Relaxed structures from a DFT study of Co(PF2)(PF3)2 adsorbed on Al/Co-terminated CoAl(110)

They can include metastable forms and reference structures, such as a clean host or a free molecule. Learned potentials proposed many of the starting structures, and made any amorphous part.

A slab (Al56Co57F8P3), relaxed in rev-vdW-DF2 with the first 56 atoms held:
124
Lattice="13.9062 0 0 -4.6354 11.472 0 0 0 25" pbc="T T F"
Al 0 0 6
Al 6.953 0 6
Co 4.635 0.819 6
Co 11.589 0.819 6
Al 2.318 1.639 6
Al 9.271 1.639 6
Co 0 2.458 6
Co 6.953 2.458 6
Al 4.635 3.278 6
Al 11.589 3.278 6
Co 2.318 4.097 6
Co 9.271 4.097 6
Al 0 4.917 6
Al 6.953 4.917 6
Co -2.318 5.736 6
Co 4.635 5.736 6
Al 2.318 6.555 6
Al 9.271 6.555 6
Co 0 7.375 6
Co 6.953 7.375 6
Al -2.318 8.194 6
Al 4.635 8.194 6
Co 2.318 9.014 6
Co 9.271 9.014 6
Al 0 9.833 6
Al 6.953 9.833 6
Co -2.318 10.653 6
Co 4.635 10.653 6
Al 3.477 0 8.007
Al 10.43 0 8.007
Co 1.159 0.819 8.007
Co 8.112 0.819 8.007
Al 5.794 1.639 8.007
Al 12.747 1.639 8.007
Co 3.477 2.458 8.007
Co 10.43 2.458 8.007
Al 1.159 3.278 8.007
Al 8.112 3.278 8.007
Co -1.159 4.097 8.007
Co 5.794 4.097 8.007
Al 3.477 4.917 8.007
Al 10.43 4.917 8.007
Co 1.159 5.736 8.007
Co 8.112 5.736 8.007
Al -1.159 6.555 8.007
Al 5.794 6.555 8.007
Co 3.477 7.375 8.007
Co 10.43 7.375 8.007
Al 1.159 8.194 8.007
Al 8.112 8.194 8.007
Co -1.159 9.014 8.007
Co 5.794 9.014 8.007
Al -3.477 9.833 8.007
Al 3.477 9.833 8.007
Co 1.159 10.653 8.007
Co 8.112 10.653 8.007
Al 0.003 0.002 10.016
Al 6.954 0.002 10.008
Co 4.638 0.824 10.001
Co 11.593 0.817 9.997
Al 2.321 1.64 10.012
Al 9.275 1.633 10.011
Co 0.004 2.46 9.996
Co 6.945 2.467 10.002
Al 4.634 3.27 10.027
Al 11.591 3.277 10.009
Co 2.32 4.095 9.995
Co 9.263 4.103 10.001
Al 0.001 4.918 10.015
Al 6.959 4.915 10.023
Co -2.32 5.738 9.996
Co 4.633 5.721 9.989
Al 2.308 6.552 10
Al 9.271 6.553 10.028
Co -0.004 7.377 9.993
Co 6.958 7.373 9.984
Al -2.316 8.196 10.011
Al 4.63 8.207 10.019
Co 2.312 9.015 9.992
Co 9.27 9.009 10.006
Al 0 9.837 10.015
Al 6.954 9.831 10.028
Co 4.646 10.644 10.002
Co -2.316 10.655 9.993
Co 1.172 0.833 11.936
Co 8.107 0.804 11.926
Co 3.47 2.447 11.946
Co 10.445 2.454 11.931
Co -1.16 4.096 11.935
Co 1.167 5.74 11.936
Co 3.399 7.377 11.919
Co 10.46 7.374 11.938
Co -1.161 9.018 11.937
Co 1.165 10.669 11.937
Co 8.118 10.677 11.943
Co 5.86 4.122 12.038
Co 8.094 5.721 11.987
Al 5.686 6.595 11.972
Co 5.814 9.016 11.985
Al 10.427 0.007 12.136
Al 12.758 1.647 12.14
Al 8.146 3.226 12.109
Al 1.155 3.289 12.137
Al 3.48 4.894 12.12
Al 10.43 4.902 12.106
Al -1.141 6.551 12.13
Al 1.129 8.214 12.138
Al 8.147 8.227 12.124
Al 3.475 9.835 12.109
Al -3.463 9.853 12.114
Al -1.148 11.468 12.136
Al 5.803 1.658 12.16
P 6.507 4.965 13.914
Co 6.991 7.075 13.878
F 7.647 4.06 14.687
F 10.044 6.724 14.873
F 3.978 7.527 14.859
F 5.401 4.681 15.076
P 5.516 7.867 15.082
P 8.592 7.31 15.168
F 5.355 9.432 15.274
F 9.059 8.753 15.636
F 8.44 6.675 16.607
F 5.555 7.493 16.616

A slab (Al56Co57F8P3), relaxed in rev-vdW-DF2 with the first 56 atoms held:
124
Lattice="13.9062 0 0 -4.6354 11.472 0 0 0 25" pbc="T T F"
Al 0 0 6
Al 6.953 0 6
Co 4.635 0.819 6
Co 11.589 0.819 6
Al 2.318 1.639 6
Al 9.271 1.639 6
Co 0 2.458 6
Co 6.953 2.458 6
Al 4.635 3.278 6
Al 11.589 3.278 6
Co 2.318 4.097 6
Co 9.271 4.097 6
Al 0 4.917 6
Al 6.953 4.917 6
Co -2.318 5.736 6
Co 4.635 5.736 6
Al 2.318 6.555 6
Al 9.271 6.555 6
Co 0 7.375 6
Co 6.953 7.375 6
Al -2.318 8.194 6
Al 4.635 8.194 6
Co 2.318 9.014 6
Co 9.271 9.014 6
Al 0 9.833 6
Al 6.953 9.833 6
Co -2.318 10.653 6
Co 4.635 10.653 6
Al 3.477 0 8.007
Al 10.43 0 8.007
Co 1.159 0.819 8.007
Co 8.112 0.819 8.007
Al 5.794 1.639 8.007
Al 12.747 1.639 8.007
Co 3.477 2.458 8.007
Co 10.43 2.458 8.007
Al 1.159 3.278 8.007
Al 8.112 3.278 8.007
Co -1.159 4.097 8.007
Co 5.794 4.097 8.007
Al 3.477 4.917 8.007
Al 10.43 4.917 8.007
Co 1.159 5.736 8.007
Co 8.112 5.736 8.007
Al -1.159 6.555 8.007
Al 5.794 6.555 8.007
Co 3.477 7.375 8.007
Co 10.43 7.375 8.007
Al 1.159 8.194 8.007
Al 8.112 8.194 8.007
Co -1.159 9.014 8.007
Co 5.794 9.014 8.007
Al -3.477 9.833 8.007
Al 3.477 9.833 8.007
Co 1.159 10.653 8.007
Co 8.112 10.653 8.007
Al 0.005 0.004 10.029
Co 4.634 0.818 9.992
Co 11.604 0.798 10.008
Al 2.326 1.643 10.006
Al 9.273 1.643 10.024
Co 0.001 2.46 9.998
Co 6.954 2.455 9.997
Al 4.638 3.276 10.012
Al 11.584 3.278 10.024
Co 2.323 4.1 9.988
Co 9.275 4.09 10.002
Al 0.006 4.925 10.01
Al 6.954 4.915 10.015
Co -2.314 5.733 9.994
Co 4.637 5.733 9.993
Al 2.32 6.556 10.01
Al 9.273 6.552 10.011
Co 0.002 7.38 9.994
Co 6.952 7.375 9.995
Al -2.316 8.192 10.011
Al 4.629 8.186 10.007
Co 2.314 9.012 9.989
Co 9.256 9.034 10.02
Al -0.003 9.834 10.011
Al 6.947 9.828 10.03
Co -2.321 10.655 9.993
Co 4.635 10.651 9.998
Al 2.311 11.47 10.009
Co 1.2 0.833 11.925
Co 8.073 0.822 11.93
Co 3.481 2.46 11.935
Co -1.147 4.137 11.928
Co 5.794 4.089 11.935
Co 8.116 5.733 11.937
Co 1.171 5.751 11.934
Co 3.472 7.365 11.936
Co 10.436 7.368 11.927
Co -1.158 9.014 11.935
Co 5.77 8.976 11.925
Co 1.148 10.648 11.932
Co 10.433 2.454 11.973
Al 5.781 1.637 12.136
Al 12.771 1.697 12.065
Al 1.181 3.305 12.104
Al 8.114 3.281 12.13
Al 3.482 4.914 12.138
Al 10.429 4.915 12.13
Al 5.792 6.534 12.137
Al -1.151 6.571 12.138
Al 1.157 8.196 12.142
Al 8.122 8.168 12.102
Al -3.455 9.815 12.1
Al 3.447 9.817 12.103
Co 8.113 10.652 12.093
Al -1.147 11.47 12.138
Al 5.734 11.466 12.065
Co 11.607 0.795 13.975
P 8.166 10.589 14.183
F 7.633 9.311 15
F 9.551 10.677 14.994
F 0.231 2.477 15.053
F 4.58 10.409 15.067
P 9.971 0.335 15.156
F 8.687 1.263 15.204
P 12.575 2.191 15.158
F 12.093 3.7 15.229
F 10.224 0.284 16.716
F 12.566 1.915 16.714

A slab (Al56Co57F8P3), relaxed in rev-vdW-DF2 with the first 56 atoms held:
124
Lattice="13.9062 0 0 -4.6354 11.472 0 0 0 25" pbc="T T F"
Al 0 0 6
Al 6.953 0 6
Co 4.635 0.819 6
Co 11.589 0.819 6
Al 2.318 1.639 6
Al 9.271 1.639 6
Co 0 2.458 6
Co 6.953 2.458 6
Al 4.635 3.278 6
Al 11.589 3.278 6
Co 2.318 4.097 6
Co 9.271 4.097 6
Al 0 4.917 6
Al 6.953 4.917 6
Co -2.318 5.736 6
Co 4.635 5.736 6
Al 2.318 6.555 6
Al 9.271 6.555 6
Co 0 7.375 6
Co 6.953 7.375 6
Al -2.318 8.194 6
Al 4.635 8.194 6
Co 2.318 9.014 6
Co 9.271 9.014 6
Al 0 9.833 6
Al 6.953 9.833 6
Co -2.318 10.653 6
Co 4.635 10.653 6
Al 3.477 0 8.007
Al 10.43 0 8.007
Co 1.159 0.819 8.007
Co 8.112 0.819 8.007
Al 5.794 1.639 8.007
Al 12.747 1.639 8.007
Co 3.477 2.458 8.007
Co 10.43 2.458 8.007
Al 1.159 3.278 8.007
Al 8.112 3.278 8.007
Co -1.159 4.097 8.007
Co 5.794 4.097 8.007
Al 3.477 4.917 8.007
Al 10.43 4.917 8.007
Co 1.159 5.736 8.007
Co 8.112 5.736 8.007
Al -1.159 6.555 8.007
Al 5.794 6.555 8.007
Co 3.477 7.375 8.007
Co 10.43 7.375 8.007
Al 1.159 8.194 8.007
Al 8.112 8.194 8.007
Co -1.159 9.014 8.007
Co 5.794 9.014 8.007
Al -3.477 9.833 8.007
Al 3.477 9.833 8.007
Co 1.159 10.653 8.007
Co 8.112 10.653 8.007
Al 0.005 0 10.023
Al 6.951 0.002 10.012
Co 4.634 0.823 9.997
Co 11.588 0.818 9.998
Al 2.316 1.635 10.025
Al 9.263 1.634 10.006
Co -0.015 2.479 10.008
Co 6.955 2.459 9.992
Al 4.643 3.28 10.01
Al 11.583 3.273 10.028
Co 2.319 4.099 9.997
Co 9.274 4.094 9.993
Al 0.006 4.921 10.03
Al 6.957 4.916 10.011
Co -2.302 5.715 10.02
Co 4.64 5.738 9.988
Al 2.324 6.564 10.007
Al 9.27 6.557 10.011
Co 0.001 7.374 9.995
Co 6.951 7.37 9.994
Al -2.319 8.197 10.011
Al 4.634 8.194 10.01
Co 2.317 9.017 9.993
Co 9.267 9.016 9.993
Al -0.001 9.835 10.015
Al 6.947 9.825 10.009
Co 4.631 10.65 9.989
Co -2.321 10.659 10.001
Co 8.109 0.818 11.936
Co 10.391 2.442 11.925
Co 3.516 2.456 11.932
Co 5.807 4.102 11.933
Co 8.111 5.734 11.936
Co 1.183 5.775 11.925
Co 3.482 7.385 11.936
Co 10.425 7.381 11.927
Co -1.162 9.015 11.938
Co 5.783 8.998 11.933
Co 8.101 10.611 11.926
Co 1.16 10.66 11.936
Co 1.156 0.823 11.974
Al 5.81 1.64 12.136
Al 12.725 1.579 12.069
Al 1.22 3.285 12.058
Al 8.102 3.279 12.138
Co -1.164 4.093 12.092
Al 3.508 4.934 12.1
Al 10.408 4.934 12.099
Al -1.168 6.58 12.105
Al 5.797 6.554 12.142
Al 1.161 8.216 12.138
Al 8.105 8.178 12.139
Al -3.476 9.834 12.131
Al 3.473 9.836 12.139
Al 5.773 11.444 12.107
Al -1.16 11.467 12.129
Co 0 2.489 13.973
P -1.248 4.129 14.181
F 11.476 0.641 15.039
F 11.267 3.984 14.975
F -0.77 5.417 15.015
F 2.977 2.171 15.127
P 1.63 3.01 15.135
F 2.287 4.458 15.075
P 13.006 1.064 15.169
F 8.977 11.078 15.301
F 12.949 1.39 16.715
F 1.413 2.991 16.702

A slab (Al56Co57F8P3), relaxed in rev-vdW-DF2 with the first 56 atoms held:
124
Lattice="13.9062 0 0 -4.6354 11.472 0 0 0 25" pbc="T T F"
Al 0 0 6
Al 6.953 0 6
Co 4.635 0.819 6
Co 11.589 0.819 6
Al 2.318 1.639 6
Al 9.271 1.639 6
Co 0 2.458 6
Co 6.953 2.458 6
Al 4.635 3.278 6
Al 11.589 3.278 6
Co 2.318 4.097 6
Co 9.271 4.097 6
Al 0 4.917 6
Al 6.953 4.917 6
Co -2.318 5.736 6
Co 4.635 5.736 6
Al 2.318 6.555 6
Al 9.271 6.555 6
Co 0 7.375 6
Co 6.953 7.375 6
Al -2.318 8.194 6
Al 4.635 8.194 6
Co 2.318 9.014 6
Co 9.271 9.014 6
Al 0 9.833 6
Al 6.953 9.833 6
Co -2.318 10.653 6
Co 4.635 10.653 6
Al 3.477 0 8.007
Al 10.43 0 8.007
Co 1.159 0.819 8.007
Co 8.112 0.819 8.007
Al 5.794 1.639 8.007
Al 12.747 1.639 8.007
Co 3.477 2.458 8.007
Co 10.43 2.458 8.007
Al 1.159 3.278 8.007
Al 8.112 3.278 8.007
Co -1.159 4.097 8.007
Co 5.794 4.097 8.007
Al 3.477 4.917 8.007
Al 10.43 4.917 8.007
Co 1.159 5.736 8.007
Co 8.112 5.736 8.007
Al -1.159 6.555 8.007
Al 5.794 6.555 8.007
Co 3.477 7.375 8.007
Co 10.43 7.375 8.007
Al 1.159 8.194 8.007
Al 8.112 8.194 8.007
Co -1.159 9.014 8.007
Co 5.794 9.014 8.007
Al -3.477 9.833 8.007
Al 3.477 9.833 8.007
Co 1.159 10.653 8.007
Co 8.112 10.653 8.007
Al 6.959 0.008 10.01
Co 4.639 0.817 9.994
Co 11.59 0.816 9.993
Al 2.32 1.636 10.011
Al 9.273 1.64 10.01
Co -0.001 2.459 9.995
Co 6.955 2.463 9.994
Al 4.637 3.276 10.011
Al 11.582 3.269 10.007
Co 2.303 4.118 10.02
Co 9.266 4.096 9.989
Al -0.006 4.912 10.029
Al 6.95 4.918 10.011
Co 4.632 5.739 9.993
Co 11.587 5.734 9.998
Al 2.323 6.56 10.029
Al 9.263 6.553 10.009
Co 0.015 7.354 10.008
Co 6.952 7.374 9.992
Al -2.316 8.198 10.024
Al 4.643 8.199 10.006
Co 2.319 9.016 9.998
Co 9.272 9.011 9.997
Al -0.005 9.834 10.024
Al 6.955 9.832 10.012
Co -2.314 10.646 10.001
Co 4.64 10.656 9.988
Al -4.635 11.47 10.015
Co 1.162 0.818 11.938
Co 8.124 0.836 11.934
Co 10.425 2.449 11.936
Co 3.481 2.452 11.927
Co -1.184 4.059 11.925
Co 5.795 4.099 11.936
Co 8.1 5.732 11.933
Co 3.517 7.39 11.925
Co 10.39 7.378 11.93
Co 5.798 9.016 11.936
Co 8.111 10.645 11.935
Co 1.17 10.694 11.928
Co -1.157 9.01 11.973
Al 3.475 -0.001 12.129
Al 12.745 1.618 12.137
Al 5.801 1.655 12.138
Al 1.168 3.253 12.103
Al 8.11 3.28 12.142
Al 3.497 4.9 12.101
Al 10.399 4.901 12.102
Co 1.16 5.738 12.092
Al -1.22 6.55 12.062
Al 5.805 6.554 12.138
Al 8.097 8.193 12.136
Al 1.182 8.253 12.066
Al -3.476 9.838 12.129
Al 3.498 9.861 12.105
Al 5.799 11.47 12.139
Co 0.008 7.353 13.973
P 1.214 5.682 14.182
F 0.691 4.402 15.002
F 2.6 5.781 14.99
F 11.543 5.469 15.061
P -1.631 6.88 15.143
F 2.527 9.034 15.067
F -2.933 7.787 15.166
P 0.962 8.759 15.153
F 0.488 10.271 15.195
F -1.397 6.851 16.706
F 0.926 8.507 16.713
